Relaxed structures from a DFT study of SiH(NMe2)3 adsorbed on hydroxylated monoclinic HfO2(-111), with 2.3 terminal OH and 2.3 bridging OH per nm²

They can include metastable forms and reference structures, such as a clean host or a free molecule. Learned potentials proposed many of the starting structures, and made any amorphous part.

A slab (C6H31Hf36N3O78Si), relaxed in r2SCAN+rVV10 with the first 45 atoms held:
155
Lattice="11.8704 0 0 -4.9449 11.0328 0 0 0 32" pbc="T T F"
H 5.751 0.775 5.004
H 0.148 4.439 5
H 6.411 8.122 5.001
O 6.536 0.742 5.556
O 0.933 4.409 5.553
O 7.196 8.091 5.554
H 7.313 2.317 5.789
H 1.708 5.995 5.787
H -3.897 9.674 5.787
O 7.827 3.063 6.194
O 2.221 6.74 6.193
O -3.384 10.418 6.194
O 10.59 0.437 6.717
O 4.985 4.115 6.717
O -0.62 7.793 6.717
O 4.18 0.523 6.891
O -1.425 4.201 6.891
O 4.84 7.878 6.891
O 1.743 1.992 7.309
Hf 9.5 2.307 7.263
O 8.008 5.67 7.308
Hf 3.895 5.984 7.263
O 2.403 9.348 7.307
Hf -1.71 9.662 7.263
Hf 6.26 0.164 7.485
O 8.253 0.694 7.528
Hf 3.756 2.563 7.468
Hf 0.655 3.841 7.484
O 2.648 4.372 7.528
Hf -1.849 6.241 7.467
Hf 6.92 7.519 7.484
O -2.957 8.05 7.527
Hf 4.416 9.918 7.467
Hf 0.508 0.409 7.787
Hf 6.774 4.087 7.787
Hf 1.168 7.764 7.787
O 5.817 2.115 8.188
O 0.213 5.793 8.187
O 6.478 9.47 8.187
O -0.555 2.245 8.378
O 5.71 5.923 8.378
O 0.104 9.6 8.378
O 8.502 3.201 8.729
O 2.897 6.879 8.728
O -2.708 10.556 8.728
O 3.7 2.763 9.433
O -1.907 6.445 9.433
O 4.362 10.122 9.435
O 6.613 0.149 9.793
O 1.008 3.825 9.784
O 7.276 7.505 9.788
O 0.206 0.297 9.939
O 6.47 3.974 9.937
O 0.865 7.662 9.945
Hf 5.494 1.973 10.291
Hf -0.114 5.659 10.293
Hf 6.155 9.333 10.294
Hf -0.27 2.276 10.536
Hf 5.998 5.954 10.542
O 4.223 0.414 10.61
O -1.382 4.09 10.613
O 4.888 7.769 10.615
Hf 0.387 9.642 10.596
O 9.623 1.681 10.672
O 4.02 5.36 10.672
Hf 2.905 7.178 10.747
O -1.583 9.034 10.694
Hf 8.509 3.492 10.752
Hf -2.689 10.847 10.758
Hf 8.361 0.12 10.983
Hf 2.756 3.801 10.974
Hf -2.847 7.467 10.985
O 1.771 1.79 11.347
O 8.033 5.465 11.352
O 2.434 9.156 11.351
O 7.228 1.947 11.516
O 1.63 5.636 11.494
O -3.969 9.307 11.513
O 4.559 3 11.842
O -1.058 6.671 11.845
O 5.218 10.362 11.845
O -0.281 2.536 12.567
O 5.98 6.202 12.573
O 0.384 9.931 12.627
O 8.801 3.51 12.917
O 3.208 7.199 12.912
O -2.393 10.889 12.955
O 2.418 3.682 13.056
O -3.185 7.319 13.075
O 3.1 11.021 13.082
Hf 1.465 1.68 13.481
Hf 7.731 5.351 13.506
Hf 2.123 9.046 13.487
O 6.265 8.743 13.744
Hf 7.594 1.917 13.813
Hf 4.502 3.232 13.793
O -0.008 5.07 13.759
Hf 1.988 5.61 13.785
Hf -1.118 6.884 13.811
Hf -3.605 9.27 13.789
Hf 5.166 10.559 13.805
O 5.6 1.4 13.865
O 0.253 0.085 14.026
Hf -1.261 3.464 14.027
O 6.518 3.768 14.015
Hf 5.01 7.147 14.032
O 0.907 7.45 13.968
Hf -0.63 10.848 14.213
O 9.69 1.567 14.406
O 4.055 5.247 14.415
O -1.538 8.902 14.364
O 3.24 1.735 14.509
O -2.354 5.319 14.565
O 3.933 9.018 14.568
O 0.427 2.719 15.099
O 6.681 6.382 15.095
O 1.15 10.024 15.104
H 0.937 3.479 15.479
H 7.219 7.139 15.472
H 1.68 10.743 15.525
O 1.708 5.07 15.742
O -3.839 8.578 15.703
O 7.442 1.301 15.765
H 0.013 7.586 16.085
H 8.31 1.257 16.175
H 2.531 5.013 16.236
H -3.003 8.499 16.19
H 2.09 1.141 16.416
H -1.406 6.527 16.419
H 4.109 2.139 16.628
N 3.883 0.044 16.695
H -3.106 10.432 16.654
H 5.635 1.262 16.895
C -0.66 7.208 16.858
H 1.754 8.147 16.919
C 2.43 0.261 16.958
C 4.572 1.291 17.134
H 2.918 9.452 17.082
H -0.055 6.593 17.537
N -1.338 8.306 17.529
C 2.166 8.864 17.623
Si -0.533 9.796 17.872
H 2.254 0.443 18.026
H -2.986 7.129 18.083
H 4.437 1.45 18.213
N 1.139 9.717 18.197
H 2.679 8.313 18.421
H 7.292 0.391 18.558
C -2.256 7.799 18.551
H -2.804 8.618 19.014
H -1.134 10.322 19.125
C 1.727 10.696 19.099
H -1.735 7.237 19.338
H 5.9 0.211 19.641
H 2.362 10.192 19.837

A slab (C6H31Hf36N3O78Si), relaxed in r2SCAN+rVV10 with the first 45 atoms held:
155
Lattice="11.8704 0 0 -4.9449 11.0328 0 0 0 32" pbc="T T F"
H 5.751 0.775 5.004
H 0.148 4.439 5
H 6.411 8.122 5.001
O 6.536 0.742 5.556
O 0.933 4.409 5.553
O 7.196 8.091 5.554
H 7.313 2.317 5.789
H 1.708 5.995 5.787
H -3.897 9.674 5.787
O 7.827 3.063 6.194
O 2.221 6.74 6.193
O -3.384 10.418 6.194
O 10.59 0.437 6.717
O 4.985 4.115 6.717
O -0.62 7.793 6.717
O 4.18 0.523 6.891
O -1.425 4.201 6.891
O 4.84 7.878 6.891
O 1.743 1.992 7.309
Hf 9.5 2.307 7.263
O 8.008 5.67 7.308
Hf 3.895 5.984 7.263
O 2.403 9.348 7.307
Hf -1.71 9.662 7.263
Hf 6.26 0.164 7.485
O 8.253 0.694 7.528
Hf 3.756 2.563 7.468
Hf 0.655 3.841 7.484
O 2.648 4.372 7.528
Hf -1.849 6.241 7.467
Hf 6.92 7.519 7.484
O -2.957 8.05 7.527
Hf 4.416 9.918 7.467
Hf 0.508 0.409 7.787
Hf 6.774 4.087 7.787
Hf 1.168 7.764 7.787
O 5.817 2.115 8.188
O 0.213 5.793 8.187
O 6.478 9.47 8.187
O -0.555 2.245 8.378
O 5.71 5.923 8.378
O 0.104 9.6 8.378
O 8.502 3.201 8.729
O 2.897 6.879 8.728
O -2.708 10.556 8.728
O 3.699 2.762 9.434
O -1.908 6.44 9.434
O 4.359 10.122 9.435
O 6.615 0.145 9.79
O 1.006 3.827 9.787
O 7.272 7.502 9.788
O 0.205 0.299 9.942
O 6.472 3.977 9.937
O 0.865 7.652 9.938
Hf 5.494 1.976 10.297
Hf -0.115 5.653 10.294
Hf 6.149 9.334 10.299
Hf 5.997 5.953 10.545
Hf 0.393 9.629 10.546
O 4.228 0.412 10.625
Hf -0.269 2.278 10.563
O -1.379 4.09 10.621
O 4.884 7.768 10.619
O 9.629 1.679 10.683
O 4.018 5.362 10.671
O -1.587 9.034 10.67
Hf -2.699 10.849 10.748
Hf 8.516 3.493 10.754
Hf 2.905 7.172 10.751
Hf 8.364 0.114 10.991
Hf 2.756 3.798 10.98
Hf -2.85 7.473 10.983
O 1.775 1.795 11.349
O 8.035 5.469 11.357
O 2.431 9.145 11.356
O 7.246 1.953 11.5
O 1.626 5.627 11.509
O -3.975 9.307 11.504
O 4.556 3.023 11.834
O -1.053 6.681 11.848
O 5.207 10.352 11.855
O -0.277 2.538 12.595
O 5.986 6.212 12.578
O 0.371 9.854 12.577
O 8.809 3.533 12.942
O 3.194 7.192 12.921
O -2.404 10.874 12.917
O 2.435 3.659 13.077
O -3.186 7.341 13.076
O 3.072 10.998 13.087
Hf 1.473 1.68 13.498
Hf 7.736 5.358 13.507
Hf 2.127 9.027 13.512
O 5.586 1.378 13.666
Hf 7.589 1.918 13.8
Hf 4.5 3.203 13.797
O -0.014 5.07 13.783
Hf 1.984 5.598 13.803
Hf -1.113 6.896 13.808
O 6.256 8.742 13.763
Hf -3.622 9.282 13.798
Hf 5.144 10.563 13.827
O 0.246 0.092 14
O 6.506 3.768 14.01
Hf 5.002 7.139 14.037
O 0.905 7.442 14.023
Hf -0.596 10.824 14.024
Hf -1.266 3.469 14.092
O 9.659 1.545 14.372
O 4.063 5.242 14.411
O -1.554 8.921 14.415
O 3.276 1.659 14.574
O -2.355 5.375 14.574
O 3.914 9 14.579
O 0.49 2.707 15.076
O 6.681 6.385 15.112
O 1.074 10.074 15.098
H 0.996 3.459 15.485
H 7.198 7.139 15.498
H 1.586 10.832 15.493
O 7.231 1.354 15.701
O 1.745 4.996 15.743
O -3.898 8.709 15.745
H 10.156 3.454 16.224
H 2.581 4.937 16.215
H -3.079 8.651 16.245
H 5.955 10.42 16.239
H 7.863 1.57 16.415
H 1.002 0.453 16.651
H 9.319 0.055 16.787
H 8.122 4.218 16.88
C 5.41 10.903 17.07
H -0.915 5.339 17.166
N 11.037 1.086 17.458
Si 10.328 2.629 17.48
C 0.603 0.884 17.575
H 6.769 3.312 17.554
C 7.806 3.614 17.733
H 1.11 1.829 17.755
N 8.653 2.43 17.877
H 5.422 10.154 17.873
C -0.5 5.109 18.148
H 0.542 5.444 18.145
H 0.828 0.192 18.398
N -0.586 3.684 18.413
H 7.836 4.246 18.631
H 7.239 1.22 18.853
H -1.052 5.689 18.901
C 8.247 1.617 19.016
H 8.928 0.776 19.148
C -0.054 3.314 19.71
H 1.017 3.543 19.776
H -0.181 2.245 19.886
H 8.234 2.199 19.948
H -0.559 3.856 20.521

A slab (C6H31Hf36N3O78Si), relaxed in r2SCAN+rVV10 with the first 45 atoms held:
155
Lattice="11.8704 0 0 -4.9449 11.0328 0 0 0 32" pbc="T T F"
H 5.751 0.775 5.004
H 0.148 4.439 5
H 6.411 8.122 5.001
O 6.536 0.742 5.556
O 0.933 4.409 5.553
O 7.196 8.091 5.554
H 7.313 2.317 5.789
H 1.708 5.995 5.787
H -3.897 9.674 5.787
O 7.827 3.063 6.194
O 2.221 6.74 6.193
O -3.384 10.418 6.194
O 10.59 0.437 6.717
O 4.985 4.115 6.717
O -0.62 7.793 6.717
O 4.18 0.523 6.891
O -1.425 4.201 6.891
O 4.84 7.878 6.891
O 1.743 1.992 7.309
Hf 9.5 2.307 7.263
O 8.008 5.67 7.308
Hf 3.895 5.984 7.263
O 2.403 9.348 7.307
Hf -1.71 9.662 7.263
Hf 6.26 0.164 7.485
O 8.253 0.694 7.528
Hf 3.756 2.563 7.468
Hf 0.655 3.841 7.484
O 2.648 4.372 7.528
Hf -1.849 6.241 7.467
Hf 6.92 7.519 7.484
O -2.957 8.05 7.527
Hf 4.416 9.918 7.467
Hf 0.508 0.409 7.787
Hf 6.774 4.087 7.787
Hf 1.168 7.764 7.787
O 5.817 2.115 8.188
O 0.213 5.793 8.187
O 6.478 9.47 8.187
O -0.555 2.245 8.378
O 5.71 5.923 8.378
O 0.104 9.6 8.378
O 8.502 3.201 8.729
O 2.897 6.879 8.728
O -2.708 10.556 8.728
O 3.699 2.763 9.434
O -1.908 6.437 9.434
O 4.358 10.118 9.432
O 6.613 0.15 9.788
O 1.006 3.827 9.793
O 7.274 7.5 9.785
O 0.205 0.304 9.945
O 6.472 3.976 9.938
O 0.863 7.651 9.936
Hf 5.493 1.978 10.296
Hf -0.113 5.651 10.291
Hf 6.153 9.333 10.293
Hf 5.996 5.951 10.54
Hf 0.391 9.629 10.542
O 4.226 0.413 10.621
Hf -0.273 2.283 10.594
O -1.379 4.089 10.621
O 4.886 7.767 10.618
O 9.627 1.678 10.688
O 4.017 5.361 10.67
Hf 2.906 7.173 10.749
O -1.587 9.034 10.668
Hf -2.701 10.852 10.748
Hf 8.522 3.493 10.758
Hf 8.361 0.112 10.981
Hf 2.756 3.798 10.981
Hf -2.849 7.475 10.979
O 2.428 9.144 11.348
O 1.771 1.799 11.353
O 8.037 5.465 11.354
O 7.245 1.956 11.509
O 1.625 5.629 11.512
O -3.976 9.309 11.497
O 4.558 3.02 11.835
O -1.049 6.678 11.844
O 5.208 10.354 11.841
O -0.288 2.546 12.632
O 5.988 6.205 12.572
O 0.369 9.86 12.571
O 3.198 7.196 12.918
O -2.407 10.872 12.914
O 8.82 3.536 12.961
O 2.438 3.663 13.076
O -3.187 7.348 13.065
O 3.073 10.992 13.068
Hf 1.462 1.683 13.493
Hf 7.734 5.355 13.495
Hf 2.126 9.033 13.509
O 5.59 1.379 13.687
O 6.257 8.74 13.742
Hf 7.592 1.909 13.785
Hf 4.5 3.2 13.797
O -0.01 5.074 13.837
Hf 1.988 5.601 13.797
Hf -1.106 6.905 13.798
Hf -3.622 9.283 13.796
Hf 5.149 10.559 13.801
O 0.241 0.091 13.996
O 6.514 3.757 14.025
Hf 5.006 7.139 14.028
O 0.909 7.445 14.013
Hf -0.599 10.821 14.024
Hf -1.286 3.485 14.197
O 9.645 1.53 14.371
O 4.079 5.243 14.396
O -1.558 8.921 14.416
O 3.275 1.659 14.57
O -2.355 5.401 14.55
O 3.921 9.008 14.572
O 0.54 2.724 15.093
O 6.687 6.39 15.104
O 1.067 10.062 15.088
H 1.585 10.85 15.45
H 1.081 3.474 15.453
H 7.2 7.151 15.484
O 7.263 1.232 15.683
O 7.957 8.71 15.739
O 1.825 5.009 15.751
H 2.694 4.953 16.161
H 11.25 0.903 16.261
H 8.021 1.125 16.291
H -3.102 8.661 16.252
H 8.52 4.765 16.454
H 8.003 3.076 16.624
N 10.122 3.41 16.667
H -1.134 5.425 16.724
H 5.106 10.173 16.897
C 8.723 3.82 16.955
H 0.163 4.29 17.096
H 1.51 1.303 17.201
C -0.894 4.489 17.233
Si 10.641 1.765 17.269
H 3.413 10.034 17.39
C 4.383 10.464 17.66
N 9.225 0.889 17.763
H 8.586 3.993 18.028
H 1.894 2.754 18.138
C 1.38 1.78 18.173
H -1.102 4.626 18.299
N -0.03 1.925 18.482
H 4.712 10.016 18.608
H 7.332 0.87 18.674
H 1.879 1.167 18.933
C 8.345 1.235 18.873
H 8.286 2.31 19.02
H 8.689 0.779 19.812
C -0.267 2.498 19.788
H 0.223 3.476 19.903
H 10.534 2.638 19.964
H 0.117 1.843 20.58

A slab (C6H31Hf36N3O78Si), relaxed in r2SCAN+rVV10 with the first 45 atoms held:
155
Lattice="11.8704 0 0 -4.9449 11.0328 0 0 0 32" pbc="T T F"
H 5.751 0.775 5.004
H 0.148 4.439 5
H 6.411 8.122 5.001
O 6.536 0.742 5.556
O 0.933 4.409 5.553
O 7.196 8.091 5.554
H 7.313 2.317 5.789
H 1.708 5.995 5.787
H -3.897 9.674 5.787
O 7.827 3.063 6.194
O 2.221 6.74 6.193
O -3.384 10.418 6.194
O 10.59 0.437 6.717
O 4.985 4.115 6.717
O -0.62 7.793 6.717
O 4.18 0.523 6.891
O -1.425 4.201 6.891
O 4.84 7.878 6.891
O 1.743 1.992 7.309
Hf 9.5 2.307 7.263
O 8.008 5.67 7.308
Hf 3.895 5.984 7.263
O 2.403 9.348 7.307
Hf -1.71 9.662 7.263
Hf 6.26 0.164 7.485
O 8.253 0.694 7.528
Hf 3.756 2.563 7.468
Hf 0.655 3.841 7.484
O 2.648 4.372 7.528
Hf -1.849 6.241 7.467
Hf 6.92 7.519 7.484
O -2.957 8.05 7.527
Hf 4.416 9.918 7.467
Hf 0.508 0.409 7.787
Hf 6.774 4.087 7.787
Hf 1.168 7.764 7.787
O 5.817 2.115 8.188
O 0.213 5.793 8.187
O 6.478 9.47 8.187
O -0.555 2.245 8.378
O 5.71 5.923 8.378
O 0.104 9.6 8.378
O 8.502 3.201 8.729
O 2.897 6.879 8.728
O -2.708 10.556 8.728
O 3.699 2.765 9.436
O -1.906 6.443 9.434
O 4.357 10.12 9.433
O 6.613 0.148 9.788
O 1.008 3.827 9.79
O 7.272 7.503 9.786
O 0.205 0.303 9.941
O 6.471 3.977 9.938
O 0.863 7.651 9.937
Hf 5.493 1.977 10.296
Hf -0.114 5.654 10.295
Hf 6.151 9.333 10.295
Hf 5.996 5.954 10.544
Hf 0.392 9.63 10.546
O 4.228 0.413 10.622
Hf -0.27 2.281 10.566
O -1.382 4.092 10.614
O 4.884 7.766 10.617
O 9.627 1.682 10.688
O 4.018 5.358 10.675
O -1.585 9.037 10.674
Hf 8.515 3.497 10.754
Hf 2.905 7.17 10.751
Hf -2.7 10.852 10.75
Hf 8.361 0.115 10.986
Hf 2.755 3.795 10.986
Hf -2.85 7.476 10.982
O 1.773 1.795 11.355
O 8.035 5.473 11.354
O 2.425 9.142 11.352
O 7.241 1.953 11.506
O 1.626 5.627 11.512
O -3.975 9.312 11.499
O 4.556 3.009 11.846
O -1.052 6.681 11.848
O 5.205 10.352 11.843
O -0.266 2.564 12.595
O 5.983 6.208 12.576
O 0.372 9.873 12.58
O 8.806 3.544 12.938
O 3.195 7.195 12.921
O -2.404 10.88 12.921
O 2.433 3.661 13.084
O -3.184 7.351 13.072
O 3.064 10.991 13.075
Hf 1.466 1.685 13.505
Hf 7.735 5.366 13.506
Hf 2.128 9.031 13.511
O 5.598 1.388 13.735
O 6.259 8.741 13.744
Hf 7.602 1.916 13.793
Hf 4.501 3.207 13.808
O -0.01 5.073 13.795
Hf 1.985 5.6 13.805
Hf -1.111 6.904 13.809
Hf -3.623 9.287 13.8
Hf 5.147 10.559 13.807
O 0.243 0.095 13.994
O 6.514 3.768 14.02
Hf 5.003 7.144 14.034
O 0.906 7.446 14.023
Hf -0.597 10.824 14.035
Hf -1.279 3.485 14.092
O 9.675 1.534 14.3
O 4.066 5.245 14.414
O -1.553 8.927 14.421
O 3.267 1.665 14.576
O -2.353 5.392 14.559
O 3.918 9.005 14.578
O 0.442 2.691 15.11
O 6.681 6.399 15.104
O 1.08 10.071 15.102
H 0.956 3.439 15.514
H 7.198 7.152 15.494
H 1.608 10.822 15.488
O 7.356 1.31 15.713
O 1.755 4.985 15.745
O 7.96 8.719 15.743
H 9.776 3.379 16.122
H 2.593 4.93 16.212
H 11.293 0.913 16.345
H 8.149 1.289 16.273
H -3.098 8.664 16.255
H 7.382 3.831 16.481
H 5.146 10.626 16.529
C 10.641 0.4 17.051
C 7.283 4.109 17.529
Si 9.848 3.035 17.6
H 7.017 5.171 17.568
H 0.413 5.379 17.628
N 9.704 1.322 17.669
H 6.322 10.922 17.795
H 1.388 3.038 17.916
H 6.449 3.526 17.943
H -1.296 5.612 18.047
N -0.603 3.648 18.3
N 8.516 3.861 18.253
C -0.38 5.088 18.325
H 3.381 10.876 18.253
C 0.575 2.879 18.637
C 8.879 0.685 18.687
H 0.344 1.815 18.659
H 8.154 1.397 19.082
H -0.1 5.412 19.335
H 9.484 0.299 19.518
H 0.945 3.165 19.63
C 8.462 4.293 19.634
H 8.245 5.368 19.697
H 9.414 4.106 20.13
H 7.673 3.766 20.189

A slab (C6H31Hf36N3O78Si), relaxed in r2SCAN+rVV10 with the first 45 atoms held:
155
Lattice="11.8704 0 0 -4.9449 11.0328 0 0 0 32" pbc="T T F"
H 5.751 0.775 5.004
H 0.148 4.439 5
H 6.411 8.122 5.001
O 6.536 0.742 5.556
O 0.933 4.409 5.553
O 7.196 8.091 5.554
H 7.313 2.317 5.789
H 1.708 5.995 5.787
H -3.897 9.674 5.787
O 7.827 3.063 6.194
O 2.221 6.74 6.193
O -3.384 10.418 6.194
O 10.59 0.437 6.717
O 4.985 4.115 6.717
O -0.62 7.793 6.717
O 4.18 0.523 6.891
O -1.425 4.201 6.891
O 4.84 7.878 6.891
O 1.743 1.992 7.309
Hf 9.5 2.307 7.263
O 8.008 5.67 7.308
Hf 3.895 5.984 7.263
O 2.403 9.348 7.307
Hf -1.71 9.662 7.263
Hf 6.26 0.164 7.485
O 8.253 0.694 7.528
Hf 3.756 2.563 7.468
Hf 0.655 3.841 7.484
O 2.648 4.372 7.528
Hf -1.849 6.241 7.467
Hf 6.92 7.519 7.484
O -2.957 8.05 7.527
Hf 4.416 9.918 7.467
Hf 0.508 0.409 7.787
Hf 6.774 4.087 7.787
Hf 1.168 7.764 7.787
O 5.817 2.115 8.188
O 0.213 5.793 8.187
O 6.478 9.47 8.187
O -0.555 2.245 8.378
O 5.71 5.923 8.378
O 0.104 9.6 8.378
O 8.502 3.201 8.729
O 2.897 6.879 8.728
O -2.708 10.556 8.728
O 3.7 2.769 9.437
O -1.907 6.443 9.433
O 4.358 10.119 9.434
O 6.612 0.15 9.789
O 1.01 3.825 9.79
O 7.273 7.503 9.786
O 0.205 0.298 9.938
O 6.47 3.976 9.94
O 0.865 7.656 9.939
Hf 5.487 1.979 10.301
Hf -0.112 5.655 10.296
Hf 6.152 9.331 10.295
Hf -0.267 2.276 10.543
Hf 5.998 5.954 10.546
O 4.224 0.413 10.617
O -1.38 4.091 10.616
O 4.885 7.769 10.619
Hf 0.391 9.634 10.556
O 9.623 1.68 10.674
O 4.023 5.359 10.681
O -1.585 9.037 10.679
Hf 8.512 3.495 10.751
Hf 2.905 7.174 10.751
Hf -2.697 10.849 10.753
Hf 8.36 0.117 10.983
Hf 2.759 3.796 10.993
Hf -2.85 7.473 10.984
O 1.772 1.791 11.356
O 8.036 5.471 11.354
O 2.427 9.15 11.355
O 7.234 1.95 11.511
O 1.634 5.632 11.503
O -3.974 9.306 11.505
O -1.056 6.688 11.841
O 5.213 10.361 11.846
O 4.549 2.998 11.861
O -0.284 2.524 12.57
O 5.991 6.219 12.577
O 0.379 9.902 12.59
O 8.808 3.525 12.916
O 3.196 7.208 12.921
O -2.403 10.873 12.93
O 2.419 3.664 13.086
O -3.184 7.332 13.081
O 3.086 11.013 13.081
Hf 1.468 1.679 13.506
Hf 7.738 5.359 13.508
Hf 2.127 9.036 13.51
O -0.014 5.064 13.714
O 6.259 8.747 13.747
O 5.598 1.393 13.79
Hf 7.593 1.925 13.793
Hf 4.488 3.217 13.833
Hf 1.985 5.606 13.81
Hf -1.111 6.884 13.804
Hf -3.616 9.278 13.803
Hf 5.157 10.565 13.808
O 0.245 0.09 14.013
Hf -1.258 3.469 14.026
O 6.516 3.773 13.987
Hf 5.003 7.148 14.032
O 0.901 7.446 14.004
Hf -0.606 10.828 14.072
O 9.665 1.567 14.404
O 4.053 5.256 14.392
O -1.545 8.903 14.395
O 3.249 1.676 14.553
O -2.342 5.339 14.578
O 3.925 9.021 14.572
O 0.413 2.712 15.087
O 6.679 6.387 15.104
O 1.096 10.05 15.103
H 0.922 3.479 15.47
H 7.196 7.136 15.501
H 1.621 10.792 15.5
O 7.346 1.315 15.735
O 1.65 5.014 15.722
O -3.894 8.697 15.74
H 8.174 1.262 16.221
H 5.585 2.914 16.221
H -3.09 8.633 16.263
H -1.589 10.723 16.334
H 2.332 4.854 16.383
H 4.125 3.909 16.596
H 4.738 0.71 16.884
C 5.099 3.577 16.96
H 5.742 4.463 17.038
C 3.911 0.078 17.218
H 0.743 2.274 17.651
H 0.318 3.982 17.748
H -0.609 10.219 17.702
H -3.715 10.753 17.772
N 3.019 0.809 18.071
H 6.722 1.762 18.227
N 4.939 2.908 18.23
C 0.838 3.168 18.265
N 2.239 3.52 18.437
C 1.924 0.002 18.575
H 1.899 5.59 18.583
Si 3.436 2.321 18.782
C 6.191 2.499 18.84
H 6.852 3.364 18.973
H -2.653 10.11 19.042
C 2.39 4.787 19.144
H 0.326 3.003 19.227
H 3.448 5.037 19.247
H 1.358 0.55 19.331
H 6.002 2.064 19.823
H 1.943 4.763 20.149
H 3.579 2.137 20.259

A slab (C6H31Hf36N3O78Si), relaxed in r2SCAN+rVV10 with the first 45 atoms held:
155
Lattice="11.8704 0 0 -4.9449 11.0328 0 0 0 32" pbc="T T F"
H 5.751 0.775 5.004
H 0.148 4.439 5
H 6.411 8.122 5.001
O 6.536 0.742 5.556
O 0.933 4.409 5.553
O 7.196 8.091 5.554
H 7.313 2.317 5.789
H 1.708 5.995 5.787
H -3.897 9.674 5.787
O 7.827 3.063 6.194
O 2.221 6.74 6.193
O -3.384 10.418 6.194
O 10.59 0.437 6.717
O 4.985 4.115 6.717
O -0.62 7.793 6.717
O 4.18 0.523 6.891
O -1.425 4.201 6.891
O 4.84 7.878 6.891
O 1.743 1.992 7.309
Hf 9.5 2.307 7.263
O 8.008 5.67 7.308
Hf 3.895 5.984 7.263
O 2.403 9.348 7.307
Hf -1.71 9.662 7.263
Hf 6.26 0.164 7.485
O 8.253 0.694 7.528
Hf 3.756 2.563 7.468
Hf 0.655 3.841 7.484
O 2.648 4.372 7.528
Hf -1.849 6.241 7.467
Hf 6.92 7.519 7.484
O -2.957 8.05 7.527
Hf 4.416 9.918 7.467
Hf 0.508 0.409 7.787
Hf 6.774 4.087 7.787
Hf 1.168 7.764 7.787
O 5.817 2.115 8.188
O 0.213 5.793 8.187
O 6.478 9.47 8.187
O -0.555 2.245 8.378
O 5.71 5.923 8.378
O 0.104 9.6 8.378
O 8.502 3.201 8.729
O 2.897 6.879 8.728
O -2.708 10.556 8.728
O 3.693 2.757 9.43
O -1.896 6.439 9.427
O 4.354 10.118 9.441
O 6.607 0.141 9.802
O 1.009 3.818 9.786
O 7.274 7.532 9.801
O 0.207 0.288 9.937
O 6.47 3.974 9.94
O 0.859 7.66 9.941
Hf 5.498 1.986 10.289
Hf -0.097 5.637 10.282
Hf 6.124 9.332 10.282
O 4.228 0.407 10.621
Hf -0.277 2.269 10.551
O -1.378 4.081 10.609
Hf 5.991 5.958 10.595
O 4.876 7.77 10.606
Hf 0.379 9.626 10.587
O 9.62 1.669 10.678
O 4.022 5.367 10.686
O -1.611 9.035 10.689
Hf -2.675 10.869 10.734
Hf 8.505 3.497 10.754
Hf 2.904 7.18 10.76
Hf 8.35 0.118 10.996
Hf 2.758 3.81 10.981
Hf -2.846 7.433 10.96
O 1.774 1.787 11.347
O 8.077 5.488 11.327
O 2.399 9.161 11.371
O 7.229 1.952 11.507
O 1.634 5.644 11.495
O -3.999 9.33 11.554
O 4.538 2.987 11.825
O -1.052 6.647 11.821
O 5.226 10.325 11.88
O -0.303 2.515 12.582
O 6.023 6.287 12.607
O 0.289 9.811 12.653
O 8.79 3.51 12.918
O 3.181 7.234 12.952
O -2.344 10.88 12.952
O 8.013 0.001 13.071
O 2.376 3.668 13.051
O -3.141 7.357 13.075
Hf 1.463 1.722 13.482
Hf 7.673 5.345 13.487
Hf 2.109 9.022 13.519
Hf -3.664 9.314 13.596
O 5.588 1.382 13.735
O -0.008 5.039 13.728
Hf 7.591 1.925 13.81
Hf 4.481 3.27 13.777
Hf 2.017 5.618 13.827
Hf -1.096 6.774 13.769
Hf 5.15 10.615 13.831
O 0.275 0.118 13.98
O 6.509 3.751 14.044
O 0.843 7.442 14.008
Hf -1.284 3.461 14.056
Hf 4.953 7.243 14.149
O 6.353 8.812 14.087
Hf -0.566 10.927 14.133
O 4.079 5.208 14.216
O 9.654 1.565 14.427
O 3.928 9.102 14.523
O 3.236 1.775 14.58
O -2.349 5.307 14.564
O -1.786 8.867 14.657
O 0.422 2.708 15.101
O 6.722 6.346 15.114
O 1.108 10.029 15.11
H 0.943 3.448 15.507
H 1.618 10.757 15.554
O 7.297 1.308 15.739
O 1.722 5.003 15.737
H -1.755 8.811 15.672
H 6.48 5.803 15.874
H 3.379 0.928 16.237
O 3.789 0.043 16.316
H 8.095 1.294 16.276
H 2.483 5.133 16.317
H -0.633 6.86 16.467
H 1.144 0.049 16.562
H 0.467 8.223 16.768
H -2.997 7.08 16.902
C -0.394 7.682 17.16
N -1.554 8.566 17.308
C 0.965 0.165 17.633
C -2.76 7.817 17.678
H 0.629 1.197 17.792
H 5.599 1.184 17.818
H -3.614 8.485 17.779
Si -1.364 10.237 17.763
H 7.061 10.528 17.901
H -0.123 7.195 18.102
N -2.783 10.914 18.408
H 6.864 0.275 18.629
H -2.623 7.278 18.623
C 5.809 0.565 18.69
N 0.024 10.413 18.705
H 5.674 1.169 19.597
H 1.361 9.068 19.628
H -0.355 8.664 19.809
C 0.358 9.489 19.771
C -2.999 11.018 19.839
H 1.566 0.981 20.096
H -3.73 10.28 20.196
H -2.063 10.866 20.377
H 0.339 9.989 20.749
